Relaxed surfaces of Pr3InAu5 (Pmn21)

Miller indices refer to the conventional cell with roughly a = 4.8 Å, b = 7.2 Å, c = 24.8 Å. A slab's termination, or an adsorbate's site, needn't be the most stable one. Unless it was free, the lattice is the bulk crystal's, which may come from another functional.

A (111) slab with O added as an adsorbate (60 Au, 12 In, 1 O and 36 Pr atoms), relaxed in RPBE with the first 54 atoms held:
109
Lattice="8.7974 0 0 2.5895 25.8566 0 0 0 27.2007" pbc="T T F"
In 5.395 22.385 6.828
Pr 4.31 3.726 6.878
In 7.699 13.898 6.851
Au 7.87 24.198 6.874
In 6.495 0.913 7.034
Pr 5.925 16.887 7.1
Au 7.579 11.124 7.228
Pr 8.73 7.824 7.285
Au 1.514 2.473 7.445
Pr 10.407 20.95 7.61
Au 1.848 5.365 7.723
Au 6.072 6.273 7.758
Au 3.187 18.072 7.799
Au 3.448 15.139 7.885
Pr 4.572 11.75 8.121
Au 7.964 19.024 8.107
Pr 5.472 25.587 8.091
Au 1.752 10.378 8.417
Au 6.246 9.021 8.647
Au 7.602 21.821 8.599
Pr 7.557 3.728 8.696
Au 3.274 23.401 8.739
Au 8.792 0.408 8.875
Pr 9.202 16.22 8.864
Au 4.912 1.846 9.33
Pr 3.28 7.795 9.253
Au 6.223 14.708 9.272
Au 2.062 13.155 9.386
Pr 4.859 20.204 9.415
Au 4.614 4.66 9.694
Pr 8.937 24.424 9.824
Au 6.503 17.502 10.03
Au 9.292 6.175 10.075
Pr 7.936 12.195 10.134
Au 10.627 19.099 10.101
In 8.891 8.953 10.249
Pr 1.885 3.035 10.491
Au 5.935 23.317 10.571
Pr 3.509 16.319 10.762
In 2.23 21.797 10.786
Au 5.186 10.334 10.919
Pr 6.271 6.992 11.104
In 4.733 13.132 11.062
Au 7.658 1.652 11.172
In 3.798 0.168 11.292
Pr 7.856 20.351 11.361
Au 9.671 14.508 11.631
Au 8.004 4.375 11.826
Au 3.291 5.797 11.844
Au 9.325 17.301 11.843
Pr 2.148 11.13 11.934
Pr 3.184 24.847 11.889
Au 5.241 18.659 12.262
Au 4.76 21.451 12.386
Pr 5.05 3.091 12.591
Au 3.821 8.469 12.577
Au 8.004 9.868 12.709
Pr 6.653 15.655 12.717
Au 9.493 22.82 12.855
Au 9.051 25.62 12.884
Pr 9.476 7.075 13.279
Au 8.452 12.619 13.315
Pr 2.291 19.544 13.348
Au 2.356 1.167 13.399
Au 3.667 14.071 13.499
Au 2.135 3.941 13.6
Pr 6.439 23.773 13.762
Pr 5.49 11.528 13.932
Au 3.963 16.851 13.997
Au 6.761 5.564 14.116
Au 8.115 18.495 14.069
Pr 8.161 2.411 14.332
In 6.305 8.373 14.412
Au 3.418 22.652 14.546
Pr 9.838 15.608 14.668
Au 2.475 9.526 14.814
In 8.423 21.155 14.769
Au 5.258 0.92 15.129
Pr 3.741 6.199 15.217
Pr 5.287 19.749 15.299
In 3.715 25.363 15.254
In 2.647 12.271 15.467
Au 7.134 13.921 15.459
Au 0.636 4.987 15.726
Au 6.896 16.681 15.766
Au 5.578 3.632 15.895
Pr 8.498 10.557 15.904
Pr 9.459 24.092 15.962
Au 2.73 18.138 16.272
Pr 2.743 2.246 16.364
Au 10.858 20.938 16.381
Au 0.999 7.745 16.549
Pr 4.383 15.094 16.502
Au 6.342 24.849 16.642
Au 6.817 21.9 16.939
Au 5.774 12.014 17.02
Au 9.547 13.451 17.021
O 4.787 7.203 17.062
Pr 6.919 6.344 17.217
Pr 4.312 9.35 17.234
Pr 8.593 18.894 17.161
Au 8.568 2.738 17.406
Pr 4.025 22.982 17.552
Au 10.22 16.077 17.702
Au 5.487 18.089 17.833
Au 11.303 25.741 17.756
Au 3.842 4.457 18.041
Au 7.209 9.271 18.403
In 1.201 5.261 18.57

A (111) slab with O added as an adsorbate (60 Au, 12 In, 1 O and 36 Pr atoms), relaxed in RPBE with the first 55 atoms held:
109
Lattice="8.7974 0 0 2.5895 25.8566 0 0 0 27.2007" pbc="T T F"
In 2.962 7.427 6.076
Au 4.13 5.074 6.85
Au 5.459 18.018 6.918
Pr 2.655 10.556 6.965
Au 11.22 25.805 7.002
Au 10.129 15.822 7.075
Pr 3.969 23.015 7.196
Au 8.529 2.868 7.307
Au 9.561 13.01 7.274
Au 5.294 11.959 7.612
Pr 8.55 18.83 7.587
Pr 7.007 6.34 7.682
Au 6.76 21.957 7.829
Au 5.109 8.949 8.009
Au 6.297 24.906 8.046
Au 0.898 7.953 8.108
Pr 4.289 15.03 8.208
Pr 2.69 2.472 8.346
Au 2.659 18.04 8.387
Au 10.874 20.87 8.363
Pr 8.147 10.566 8.737
Au 0.834 5.151 8.793
Pr 9.416 24.149 8.842
Au 5.498 3.708 8.898
Au 7.075 13.759 9.002
Au 6.858 16.569 8.975
Pr 5.234 19.742 9.403
In 3.73 25.443 9.44
Au 5.156 0.993 9.554
Pr 3.705 6.397 9.607
In 2.121 12.49 9.651
Au 2.421 9.647 9.918
In 8.421 21.156 9.939
Pr 9.764 15.691 10.074
Pr 8.093 2.413 10.249
Au 3.346 22.695 10.169
In 6.301 8.332 10.491
Pr 5.347 11.573 10.606
Au 8.037 18.477 10.639
Au 6.702 5.553 10.665
Au 3.914 16.88 10.71
Pr 6.383 23.763 10.891
Au 2.028 4.011 11.087
Au 2.326 1.24 11.327
Au 8.36 12.688 11.337
Au 3.616 14.168 11.331
Pr 2.26 19.571 11.369
Pr 9.473 7.131 11.482
Au 8.969 25.685 11.774
Au 9.413 22.87 11.926
Pr 6.647 15.616 11.998
Pr 5.023 3.109 12.147
Au 3.771 8.492 12.12
Au 7.916 9.962 12.055
Au 4.76 21.451 12.315
Au 5.129 18.594 12.595
Pr 2.134 11.142 12.717
Au 3.289 5.797 12.84
Au 9.351 17.355 12.836
Pr 3.156 24.889 12.786
Au 8.037 4.362 12.854
Au 9.399 14.545 13.244
Pr 7.736 20.357 13.302
In 3.754 0.188 13.451
Au 7.595 1.654 13.547
Pr 6.29 6.994 13.592
In 4.66 13.093 13.728
Au 5.102 10.303 13.8
In 10.947 21.876 13.905
Pr 3.311 16.177 14.026
Pr 1.92 3.046 14.236
Au 5.829 23.341 14.161
In 9.032 8.893 14.382
Pr 7.799 11.964 14.513
Au 9.294 6.137 14.663
Au 10.457 19.24 14.672
Pr 8.939 24.559 14.84
Au 4.65 4.632 14.989
Au 5.929 17.468 15.121
Au 2.062 13.022 15.229
Au 6.474 14.637 15.224
Pr 4.684 20.346 15.346
Au 4.948 1.804 15.447
Pr 3.325 7.782 15.448
Au 0.15 0.536 15.795
Pr 8.805 16.701 15.755
Au 3.081 23.571 15.93
Pr 7.622 3.77 15.995
Au 6.333 9.054 16.029
Au 7.6 19.501 16.318
Au 1.776 10.311 16.355
Au 7.043 22.281 16.547
Au 3.103 17.91 16.73
Pr 5.607 25.377 16.714
Au 6.11 6.303 16.904
Pr 4.556 11.855 16.904
Au 1.894 5.348 17.005
Au 2.237 15.199 17.074
Pr 10.042 21.315 17.055
Au 1.673 2.439 17.284
Pr 8.803 7.821 17.409
In 8.557 13.757 17.389
Au 7.79 11.049 17.452
In 6.666 1.126 17.78
Pr 4.394 3.77 17.84
Pr 5.245 15.578 17.777
Au 8.523 24.315 17.828
In 4.564 22.321 18.078
O 4.702 13.564 18.26

A (111) slab with O added as an adsorbate (60 Au, 12 In, 1 O and 36 Pr atoms), relaxed in RPBE with the first 54 atoms held:
109
Lattice="8.7974 0 0 2.5895 25.8566 0 0 0 27.2007" pbc="T T F"
In 5.395 22.385 6.828
Pr 4.31 3.726 6.878
In 7.699 13.898 6.851
Au 7.87 24.198 6.874
In 6.495 0.913 7.034
Pr 5.925 16.887 7.1
Au 7.579 11.124 7.228
Pr 8.73 7.824 7.285
Au 1.514 2.473 7.445
Pr 10.407 20.95 7.61
Au 1.848 5.365 7.723
Au 6.072 6.273 7.758
Au 3.187 18.072 7.799
Au 3.448 15.139 7.885
Pr 4.572 11.75 8.121
Au 7.964 19.024 8.107
Pr 5.472 25.587 8.091
Au 1.752 10.378 8.417
Au 6.246 9.021 8.647
Au 7.602 21.821 8.599
Pr 7.557 3.728 8.696
Au 3.274 23.401 8.739
Au 8.792 0.408 8.875
Pr 9.202 16.22 8.864
Au 4.912 1.846 9.33
Pr 3.28 7.795 9.253
Au 6.223 14.708 9.272
Au 2.062 13.155 9.386
Pr 4.859 20.204 9.415
Au 4.614 4.66 9.694
Pr 8.937 24.424 9.824
Au 6.503 17.502 10.03
Au 9.292 6.175 10.075
Pr 7.936 12.195 10.134
Au 10.627 19.099 10.101
In 8.891 8.953 10.249
Pr 1.885 3.035 10.491
Au 5.935 23.317 10.571
Pr 3.509 16.319 10.762
In 2.23 21.797 10.786
Au 5.186 10.334 10.919
Pr 6.271 6.992 11.104
In 4.733 13.132 11.062
Au 7.658 1.652 11.172
In 3.798 0.168 11.292
Pr 7.856 20.351 11.361
Au 9.671 14.508 11.631
Au 8.004 4.375 11.826
Au 3.291 5.797 11.844
Au 9.325 17.301 11.843
Pr 2.148 11.13 11.934
Pr 3.184 24.847 11.889
Au 5.241 18.659 12.262
Au 4.76 21.451 12.386
Pr 5.054 3.093 12.594
Au 3.833 8.465 12.576
Au 8.001 9.884 12.699
Pr 6.649 15.659 12.718
Au 9.491 22.819 12.854
Au 9.049 25.619 12.886
Pr 9.485 7.086 13.269
Au 8.459 12.625 13.328
Pr 2.296 19.537 13.344
Au 2.363 1.178 13.399
Au 3.663 14.09 13.482
Au 2.124 3.949 13.609
Pr 6.439 23.763 13.761
Pr 5.487 11.556 13.945
Au 3.969 16.856 14.006
Au 6.771 5.586 14.113
Au 8.117 18.497 14.071
Pr 8.168 2.417 14.335
In 6.287 8.397 14.385
Au 3.417 22.663 14.54
Pr 9.828 15.603 14.672
Au 2.443 9.563 14.762
In 8.449 21.153 14.782
Au 5.285 0.956 15.134
Pr 3.757 6.194 15.209
In 3.722 25.373 15.249
Pr 5.29 19.75 15.307
In 2.602 12.303 15.424
Au 7.112 13.91 15.467
Au 0.6 5.014 15.718
Au 6.892 16.681 15.759
Au 5.607 3.669 15.919
Pr 8.48 10.535 15.91
Pr 9.461 24.113 15.949
Au 2.744 18.119 16.289
Pr 2.767 2.258 16.364
Au 2.096 20.916 16.371
Au 1.066 7.76 16.547
Pr 4.384 15.077 16.509
Au 6.351 24.874 16.629
Au 6.827 21.921 16.924
O 4.781 7.262 17.024
Au 9.51 13.435 17.028
Au 5.803 11.983 17.073
Pr 6.935 6.482 17.21
Pr 4.203 9.381 17.217
Pr 8.606 18.879 17.158
Au 8.617 2.742 17.405
Pr 4.037 22.992 17.537
Au 10.217 16.057 17.702
Au 5.505 18.09 17.839
Au 11.31 25.743 17.752
Au 3.848 4.489 18.044
Au 7.059 9.449 18.442
In 1.205 5.304 18.546

A (111) slab (60 Au, 12 In and 36 Pr atoms), relaxed in RPBE with the first 54 atoms held:
108
Lattice="8.7974 0 0 2.5895 25.8566 0 0 0 27.2007" pbc="T T F"
In 5.395 22.385 6.828
Pr 4.31 3.726 6.878
In 7.699 13.898 6.851
Au 7.87 24.198 6.874
In 6.495 0.913 7.034
Pr 5.925 16.887 7.1
Au 7.579 11.124 7.228
Pr 8.73 7.824 7.285
Au 1.514 2.473 7.445
Pr 10.407 20.95 7.61
Au 1.848 5.365 7.723
Au 6.072 6.273 7.758
Au 3.187 18.072 7.799
Au 3.448 15.139 7.885
Pr 4.572 11.75 8.121
Au 7.964 19.024 8.107
Pr 5.472 25.587 8.091
Au 1.752 10.378 8.417
Au 6.246 9.021 8.647
Au 7.602 21.821 8.599
Pr 7.557 3.728 8.696
Au 3.274 23.401 8.739
Au 8.792 0.408 8.875
Pr 9.202 16.22 8.864
Au 4.912 1.846 9.33
Pr 3.28 7.795 9.253
Au 6.223 14.708 9.272
Au 2.062 13.155 9.386
Pr 4.859 20.204 9.415
Au 4.614 4.66 9.694
Pr 8.937 24.424 9.824
Au 6.503 17.502 10.03
Au 9.292 6.175 10.075
Pr 7.936 12.195 10.134
Au 10.627 19.099 10.101
In 8.891 8.953 10.249
Pr 1.885 3.035 10.491
Au 5.935 23.317 10.571
Pr 3.509 16.319 10.762
In 2.23 21.797 10.786
Au 5.186 10.334 10.919
Pr 6.271 6.992 11.104
In 4.733 13.132 11.062
Au 7.658 1.652 11.172
In 3.798 0.168 11.292
Pr 7.856 20.351 11.361
Au 9.671 14.508 11.631
Au 8.004 4.375 11.826
Au 3.291 5.797 11.844
Au 9.325 17.301 11.843
Pr 2.148 11.13 11.934
Pr 3.184 24.847 11.889
Au 5.241 18.659 12.262
Au 4.76 21.451 12.386
Au 3.776 8.511 12.543
Pr 5.03 3.064 12.616
Au 7.993 9.954 12.677
Pr 6.64 15.609 12.723
Au 9.5 22.828 12.858
Au 9.033 25.672 12.942
Pr 0.762 7.051 13.165
Pr 2.296 19.531 13.333
Au 8.46 12.666 13.41
Au 2.365 1.131 13.494
Au 3.673 14.083 13.462
Au 2.137 3.948 13.608
Pr 6.457 23.768 13.753
Pr 5.289 11.295 13.941
Au 3.961 16.831 13.993
Au 6.804 5.478 14.107
Au 8.081 18.461 14.086
Pr 8.151 2.406 14.394
In 6.735 8.23 14.459
Pr 9.791 15.601 14.604
Au 3.446 22.643 14.561
Au 2.317 9.601 14.734
In 8.502 21.137 14.823
Pr 3.824 6.507 15.054
Au 5.172 0.979 15.219
In 2.273 12.416 15.246
Pr 5.29 19.593 15.339
Au 6.83 13.712 15.496
In 3.978 25.328 15.515
Au 0.752 5.205 15.669
Au 6.892 16.526 15.743
Pr 9.632 24.193 15.738
Au 5.438 3.733 15.844
Pr 8.155 10.873 16.131
Au 2.647 17.906 16.325
Pr 2.637 2.612 16.386
Au 9.34 8.028 16.357
Au 2.191 20.752 16.356
Pr 4.258 15.04 16.566
Au 6.593 24.617 16.683
Au 5.327 8.937 16.758
Au 5.008 11.854 16.915
Au 6.927 21.618 17.042
Au 8.645 1.12 17.134
Pr 6.953 6.198 17.243
Pr 8.588 18.764 17.152
Pr 4.228 22.728 17.49
Au 10.15 15.553 17.615
Au 3.917 5.25 17.816
Pr 2.64 9.851 17.754
Au 10.06 12.623 17.85
Au 5.494 17.911 17.856
Au 8.827 3.745 18.033
In 1.4 6.294 18.527

A (112) slab (60 Au, 12 In and 36 Pr atoms), relaxed in RPBE with the first 47 atoms held:
108
Lattice="8.7974 0 0 -3.6183 26.7729 0 0 0 27.3486" pbc="T T F"
Au 3.205 22.378 11.227
Pr 4.85 19.033 11.29
Au 8.004 3.026 11.378
Au 5.186 9.053 11.362
Au 6.503 16.274 11.543
Au 3.291 4.429 11.605
Au 1.829 17.843 11.849
Au 2.761 25.139 11.793
Pr 5.023 1.666 11.91
In 4.733 11.799 11.918
Pr 3.509 14.995 12.092
Pr 0.175 23.108 12.382
Au -1.292 26.469 12.444
Pr 2.148 9.69 12.483
Au 3.771 6.986 12.733
Au 0.874 13.076 12.684
In 2.23 20.41 12.927
Au -2.862 21.945 12.939
Au -0.881 8.43 13.015
Au 2.028 2.401 13.092
Pr 0.675 5.545 13.163
Au 0.527 15.807 13.306
Pr -0.941 18.894 13.282
Pr 8.093 0.697 13.684
Au 6.702 3.864 13.737
Pr 6.647 14.013 13.908
Au 5.241 17.088 13.922
Au -0.438 11.019 14.128
In -2.41 24.516 14.052
Au 1.45 26.001 14.153
In 6.301 6.586 14.32
Au 3.616 12.483 14.354
Au 4.76 19.831 14.457
Pr 3.184 23.263 14.468
Pr 5.347 9.809 14.686
Pr 3.682 4.52 14.876
Pr 2.26 17.832 15.115
Au 0.615 21.177 15.052
Au 5.415 1.825 15.203
Au 2.596 7.852 15.187
Au 0.701 3.228 15.431
Au 3.914 15.073 15.368
Au 0.172 23.938 15.618
Pr 2.433 0.465 15.736
In 2.144 10.598 15.743
Au -0.76 16.642 15.675
Pr 0.919 13.795 15.918
Au 5.919 5.921 8.107
Au 4.311 19.228 8.311
Pr 7.34 2.997 8.424
Pr 5.784 16.281 8.592
Au 5.109 0.858 8.82
Pr 4.602 11.162 8.83
In 5.068 21.853 8.843
Au 6.471 8.589 8.911
Au 3.532 14.229 8.935
Pr 2.667 24.511 8.86
Au 4.524 3.633 9.23
Au 1.928 9.626 9.346
Au -0.013 22.947 9.271
Au 2.955 16.982 9.44
Pr 3.208 6.842 9.556
Pr 1.491 20.133 9.596
Au 0.615 4.976 9.819
Au -0.844 18.12 9.931
Au 7.807 0.328 10.029
In -0.067 25.705 10.041
Pr 1.796 1.891 10.089
Au 6.279 13.591 10.154
In 0.069 7.731 10.31
Pr 0.324 15.096 10.269
Au 2.127 12.257 10.358
Au -1.436 20.883 10.65
Pr -3.071 24.398 10.793
Pr -0.892 11.008 10.854
Pr 6.287 5.758 11.099
Pr -2.397 21.965 16.121
Pr -0.434 8.463 16.2
Au 4.912 25.228 16.357
Au 7.047 11.844 16.535
Au 1.322 5.752 16.636
In -0.453 19.261 16.831
Au 3.49 20.907 16.8
Pr 6.938 4.331 16.871
Au 5.325 7.111 16.884
Au 8.216 1.255 17.023
Pr 5.275 17.613 17.088
Au 6.704 14.639 17.174
Pr 2.09 26.137 17.247
Pr 4.237 12.818 17.544
Au 4.277 2.666 17.638
Au 5.19 9.901 17.79
Au 2.674 15.821 17.807
Au 2.133 18.689 18.05
Au -1.366 24.461 17.986
Pr 0.922 22.106 18.053
Au 0.587 10.684 18.165
Pr 2.636 8.233 18.277
In 4.055 23.37 18.396
Pr 1.442 3.256 18.458
Au 2.95 0.341 18.689
In 4.048 5.289 18.678
Pr -0.148 16.487 18.723
Au -0.379 6.63 18.773
Au 1.314 13.414 18.853
Au -2.126 21.857 19.089
Au -1.902 18.955 19.277
In 7.238 9.171 19.59

A (112) slab (60 Au, 12 In and 36 Pr atoms), relaxed in RPBE with the first 54 atoms held:
108
Lattice="8.7974 0 0 -3.6183 26.7729 0 0 0 27.3486" pbc="T T F"
Au 5.919 5.921 6.857
Au 4.311 19.228 7.061
Pr 7.34 2.997 7.174
Pr 5.784 16.281 7.342
Au 5.109 0.858 7.57
Pr 4.602 11.162 7.58
In 5.068 21.853 7.593
Pr 2.667 24.511 7.61
Au 6.471 8.589 7.661
Au 3.532 14.229 7.685
Au 4.524 3.633 7.98
Au -0.013 22.947 8.021
Au 1.928 9.626 8.096
Au 2.955 16.982 8.19
Pr 3.208 6.842 8.306
Pr 1.491 20.133 8.346
Au 0.615 4.976 8.569
Au -0.844 18.12 8.681
Au 7.807 0.328 8.779
Pr 1.796 1.891 8.839
In -0.067 25.705 8.791
Au 6.279 13.591 8.904
Pr 0.324 15.096 9.019
In 0.069 7.731 9.06
Au 2.127 12.257 9.108
Au -1.436 20.883 9.4
Pr -3.071 24.398 9.543
Pr -0.892 11.008 9.604
Pr 6.287 5.758 9.849
Pr 4.85 19.033 10.04
Au 3.205 22.378 9.977
Au 8.004 3.026 10.128
Au 5.186 9.053 10.112
Au 6.503 16.274 10.293
Au 3.291 4.429 10.355
Au 2.761 25.139 10.543
Au 1.829 17.843 10.599
Pr 5.023 1.666 10.66
In 4.733 11.799 10.668
Pr 3.509 14.995 10.842
Pr 0.175 23.108 11.132
Pr 2.148 9.69 11.233
Au -1.292 26.469 11.194
Au 0.874 13.076 11.434
Au 3.771 6.986 11.483
In 2.23 20.41 11.677
Au -2.862 21.945 11.689
Au 2.028 2.401 11.842
Au -0.881 8.43 11.765
Pr 0.675 5.545 11.913
Pr -0.941 18.894 12.032
Au 0.527 15.807 12.056
Pr 8.093 0.697 12.434
Au 6.702 3.864 12.487
Pr 6.66 13.97 12.674
Au 5.288 17.064 12.693
Au -0.456 11.035 12.818
In -2.36 24.524 12.83
Au 1.524 25.969 12.899
In 6.304 6.557 13.111
Au 3.602 12.4 13.132
Au 4.797 19.804 13.21
Pr 5.313 9.727 13.336
Pr 3.238 23.211 13.289
Pr 3.69 4.546 13.767
Au 2.528 7.76 13.929
Pr 2.305 17.852 13.889
Au 0.68 21.148 13.87
Au 5.505 1.782 13.96
Au 3.99 15.02 14.078
Au 0.872 3.153 14.251
Pr 2.542 0.366 14.445
Au -0.643 16.687 14.474
Au 0.296 23.964 14.454
Pr 0.995 13.693 14.557
Pr -2.284 21.935 14.833
Pr -0.427 8.519 14.922
In 2.396 10.488 14.852
Au 4.983 25.205 15.135
Au 7.053 11.745 15.268
Au 1.243 5.693 15.478
Pr 7.033 4.275 15.613
Au 3.602 20.878 15.602
Au 5.327 7.024 15.694
In -0.377 19.273 15.732
Au 8.313 1.22 15.811
Pr 5.372 17.557 15.837
Au -1.935 14.572 15.872
Pr 2.198 26.136 16.031
Pr 4.343 12.871 16.322
Au 4.398 2.573 16.424
Au 4.976 9.862 16.414
Au 2.776 15.775 16.518
Au 2.243 18.639 16.833
Pr 1.04 22.119 16.843
Au -1.398 24.326 16.791
Au 0.522 10.608 16.995
Pr 2.561 8.003 17.117
In 4.223 23.337 17.201
Pr 1.58 3.138 17.253
Au 3.025 0.212 17.408
Au -0.516 6.76 17.491
Au 1.357 13.349 17.515
Pr -0.017 16.39 17.487
In 4.187 5.177 17.554
Au -1.978 21.62 17.783
In 7.005 9.253 18.24
Au -1.876 18.708 18.168

A (112) slab (60 Au, 12 In and 36 Pr atoms), relaxed in RPBE with the first 56 atoms held:
108
Lattice="8.7974 0 0 -3.6183 26.7729 0 0 0 27.3486" pbc="T T F"
In 7.238 9.171 6.508
Au -1.902 18.955 6.821
Au -2.126 21.857 7.009
Au 1.314 13.414 7.245
Au -0.379 6.63 7.326
Au 2.95 0.341 7.409
In 4.048 5.289 7.421
Pr -0.148 16.487 7.376
Pr 1.442 3.256 7.64
In 4.055 23.37 7.703
Pr 2.636 8.233 7.821
Au 0.587 10.684 7.934
Au 2.133 18.689 8.049
Pr 0.922 22.106 8.045
Au -1.366 24.461 8.112
Au 5.19 9.901 8.308
Au 2.674 15.821 8.292
Au 4.277 2.666 8.461
Pr 4.237 12.818 8.555
Au 6.704 14.639 8.924
Pr 2.09 26.137 8.852
Pr 5.275 17.613 9.01
Au 8.216 1.255 9.076
Pr 6.938 4.331 9.228
Au 5.325 7.111 9.215
In -0.453 19.261 9.268
Au 3.49 20.907 9.298
Au 1.322 5.752 9.462
Au 7.047 11.844 9.563
Au 4.912 25.228 9.741
Pr -0.434 8.463 9.898
Pr -2.397 21.965 9.977
Pr 0.919 13.795 10.181
Pr 2.433 0.465 10.363
In 2.144 10.598 10.355
Au -0.76 16.642 10.424
Au 0.172 23.938 10.48
Au 0.701 3.228 10.668
Au 3.914 15.073 10.73
Au 5.415 1.825 10.896
Au 2.596 7.852 10.911
Pr 2.26 17.832 10.983
Au 0.615 21.177 11.047
Pr 3.682 4.52 11.222
Pr 5.347 9.809 11.413
Au 4.76 19.831 11.641
Pr 3.184 23.263 11.63
Au 3.616 12.483 11.745
In 6.301 6.586 11.778
Au 1.45 26.001 11.945
Au -0.438 11.019 11.971
In -2.41 24.516 12.046
Pr 6.647 14.013 12.19
Au 5.241 17.088 12.177
Pr 8.093 0.697 12.414
Au 6.702 3.864 12.361
Au 0.471 15.856 12.8
Pr -0.99 18.905 12.836
Au 2.044 2.391 12.972
Pr 0.707 5.57 13.018
In 2.167 20.446 13.231
Au -2.922 21.929 13.2
Au -0.928 8.412 13.276
Au 3.744 7.04 13.384
Au 0.741 13.119 13.372
Pr 2.09 9.744 13.601
Au -1.288 26.455 13.702
Pr 0.2 23.183 13.772
Pr 3.393 15.029 14.01
In 4.828 11.922 14.163
Pr 5.023 1.621 14.258
Au 1.673 17.898 14.286
Au 2.792 25.22 14.297
Au 3.236 4.46 14.482
Au 6.318 16.202 14.596
Au 7.888 2.971 14.738
Au 5.022 9.164 14.744
Pr 4.756 19.14 14.838
Pr 6.236 5.766 14.98
Au 3.181 22.37 15.054
Pr -0.935 11.018 15.297
Pr -3.106 24.375 15.32
Au -1.492 20.925 15.477
Au 2.082 12.303 15.667
Pr 0.22 15.144 15.834
Pr 1.741 1.928 15.985
In -0.024 7.735 15.973
Au 7.783 0.332 16.129
Au 6.243 13.614 16.069
Au -1.001 18.137 16.14
In -0.197 25.746 16.208
Au 0.546 4.969 16.265
Pr 3.161 6.883 16.53
Pr 1.376 20.131 16.553
Au 1.851 9.681 16.732
Au 2.848 17.039 16.675
Au 4.476 3.651 16.853
Au -0.081 22.985 16.857
Au 6.315 8.624 17.189
Au 3.412 14.281 17.16
Au 5.055 0.885 17.337
Pr 4.511 11.234 17.264
Pr 2.621 24.551 17.254
In 5.084 21.883 17.386
Pr 5.662 16.321 17.549
Pr 7.288 3.012 17.698
Au 4.228 19.269 17.827
Au 5.867 5.935 17.976

A (112) slab with H added as an adsorbate (60 Au, 1 H, 12 In and 36 Pr atoms), relaxed in RPBE with the first 56 atoms held:
109
Lattice="8.7974 0 0 -3.6183 26.7729 0 0 0 27.3486" pbc="T T F"
In 7.238 9.171 6.508
Au -1.902 18.955 6.821
Au -2.126 21.857 7.009
Au 1.314 13.414 7.245
Au -0.379 6.63 7.326
Au 2.95 0.341 7.409
In 4.048 5.289 7.421
Pr -0.148 16.487 7.376
Pr 1.442 3.256 7.64
In 4.055 23.37 7.703
Pr 2.636 8.233 7.821
Au 0.587 10.684 7.934
Au 2.133 18.689 8.049
Pr 0.922 22.106 8.045
Au -1.366 24.461 8.112
Au 5.19 9.901 8.308
Au 2.674 15.821 8.292
Au 4.277 2.666 8.461
Pr 4.237 12.818 8.555
Au 6.704 14.639 8.924
Pr 2.09 26.137 8.852
Pr 5.275 17.613 9.01
Au 8.216 1.255 9.076
Pr 6.938 4.331 9.228
Au 5.325 7.111 9.215
In -0.453 19.261 9.268
Au 3.49 20.907 9.298
Au 1.322 5.752 9.462
Au 7.047 11.844 9.563
Au 4.912 25.228 9.741
Pr -0.434 8.463 9.898
Pr -2.397 21.965 9.977
Pr 0.919 13.795 10.181
Pr 2.433 0.465 10.363
In 2.144 10.598 10.355
Au -0.76 16.642 10.424
Au 0.172 23.938 10.48
Au 0.701 3.228 10.668
Au 3.914 15.073 10.73
Au 5.415 1.825 10.896
Au 2.596 7.852 10.911
Pr 2.26 17.832 10.983
Au 0.615 21.177 11.047
Pr 3.682 4.52 11.222
Pr 5.347 9.809 11.413
Au 4.76 19.831 11.641
Pr 3.184 23.263 11.63
Au 3.616 12.483 11.745
In 6.301 6.586 11.778
Au 1.45 26.001 11.945
Au -0.438 11.019 11.971
In -2.41 24.516 12.046
Pr 6.647 14.013 12.19
Au 5.241 17.088 12.177
Pr 8.093 0.697 12.414
Au 6.702 3.864 12.361
Au 0.474 15.854 12.798
Pr -0.984 18.892 12.843
Au 2.017 2.424 13.026
Pr 0.723 5.601 12.966
In 2.181 20.435 13.222
Au -2.915 21.924 13.2
Au -0.93 8.416 13.292
Au 3.767 7.056 13.376
Au 0.741 13.119 13.372
Pr 2.09 9.761 13.601
Au -1.33 26.487 13.679
Pr 0.192 23.135 13.751
Pr 3.396 15.04 14.016
Pr 5.002 1.648 14.245
In 4.824 11.942 14.17
Au 1.686 17.889 14.287
Au 2.764 25.162 14.275
Au 3.225 4.484 14.51
Au 6.316 16.211 14.603
Au 7.941 2.967 14.723
Au 5.026 9.19 14.742
Pr 4.758 19.145 14.841
Pr 6.243 5.75 14.967
Au 3.203 22.348 15.052
Pr -0.935 11.044 15.293
Pr -3.09 24.374 15.31
Au -1.477 20.922 15.478
Au 2.091 12.331 15.672
Pr 0.218 15.155 15.837
Au 7.755 0.309 15.984
In -0.04 7.794 16.012
Au 0.537 5.06 16.123
Au 6.242 13.633 16.079
In -0.122 25.753 16.089
Pr 1.781 1.964 16.213
Au -0.999 18.137 16.16
Pr 3.196 6.945 16.514
Pr 1.38 20.13 16.555
Au 1.861 9.717 16.743
Au 2.851 17.05 16.686
Au -0.064 22.993 16.845
Au 4.493 3.662 16.876
Au 6.273 8.623 17.203
Au 3.41 14.295 17.19
Pr 2.622 24.543 17.24
Au 5.102 0.893 17.321
Pr 4.523 11.26 17.279
In 5.111 21.882 17.388
Pr 5.665 16.33 17.562
Pr 7.403 2.983 17.714
Au 4.232 19.277 17.838
Au 5.908 5.914 17.965
H 0.712 2.352 18.215
